Relaxed structures: P63/mmc Mg(10-10) on F-43m BeSe(110)

7 cells of Mg(10-10) on 6 of BeSe(110), with [0001] along [001]; the film is strained by −0.5% and −1.6% in the plane and +0.7% along its normal. The learned potential PET-MAD placed the film on the substrate, for up to three pairs of terminations. DFT then relaxed up to 6 Å on each side of the interface, with the rest of the substrate held and the rest of the film rigid, and the same atoms of each slab alone.

The strained slab of P63/mmc Mg(10-10) alone (Mg70), relaxed in r2SCAN+rVV10:
70
Lattice="0 5.1555 0 -21.8729 0 0 0 0 25.6" pbc="T T F"
Mg -20.566 2.523 6.843
Mg -17.441 2.524 6.844
Mg -14.316 2.524 6.845
Mg -11.192 2.524 6.845
Mg -8.067 2.524 6.844
Mg -4.942 2.523 6.843
Mg -1.818 2.522 6.843
Mg -19.004 5.102 7.631
Mg -15.879 5.102 7.632
Mg -12.754 5.102 7.632
Mg -9.629 5.102 7.632
Mg -6.504 5.101 7.631
Mg -3.38 5.101 7.63
Mg -0.255 5.101 7.63
Mg -19.003 2.526 9.575
Mg -15.879 2.525 9.575
Mg -12.754 2.525 9.576
Mg -9.629 2.525 9.575
Mg -6.504 2.525 9.575
Mg -3.38 2.526 9.574
Mg -0.255 2.525 9.574
Mg -20.566 5.104 10.456
Mg -17.442 5.104 10.456
Mg -14.317 5.103 10.456
Mg -11.191 5.103 10.456
Mg -8.066 5.103 10.456
Mg -4.942 5.104 10.456
Mg -1.817 5.104 10.456
Mg -20.565 2.526 12.342
Mg -17.441 2.526 12.342
Mg -14.316 2.526 12.342
Mg -11.191 2.526 12.342
Mg -8.067 2.526 12.342
Mg -4.942 2.526 12.342
Mg -1.817 2.526 12.342
Mg -19.003 5.104 13.256
Mg -15.878 5.104 13.256
Mg -12.754 5.104 13.256
Mg -9.629 5.104 13.256
Mg -6.504 5.104 13.256
Mg -3.38 5.104 13.256
Mg -0.255 5.104 13.256
Mg -19.005 2.527 15.106
Mg -15.88 2.527 15.106
Mg -12.756 2.527 15.106
Mg -9.631 2.527 15.106
Mg -6.506 2.527 15.106
Mg -3.382 2.527 15.106
Mg -0.257 2.527 15.106
Mg -20.569 5.103 15.98
Mg -17.444 5.103 15.98
Mg -14.319 5.103 15.98
Mg -11.195 5.103 15.98
Mg -8.07 5.103 15.98
Mg -4.945 5.103 15.98
Mg -1.821 5.103 15.98
Mg -20.57 2.525 17.891
Mg -17.446 2.525 17.891
Mg -14.321 2.525 17.891
Mg -11.196 2.525 17.891
Mg -8.072 2.525 17.891
Mg -4.947 2.525 17.891
Mg -1.822 2.525 17.891
Mg -19.008 5.102 18.689
Mg -15.883 5.102 18.689
Mg -12.758 5.102 18.689
Mg -9.634 5.102 18.689
Mg -6.509 5.102 18.689
Mg -3.384 5.102 18.689
Mg -0.26 5.102 18.689
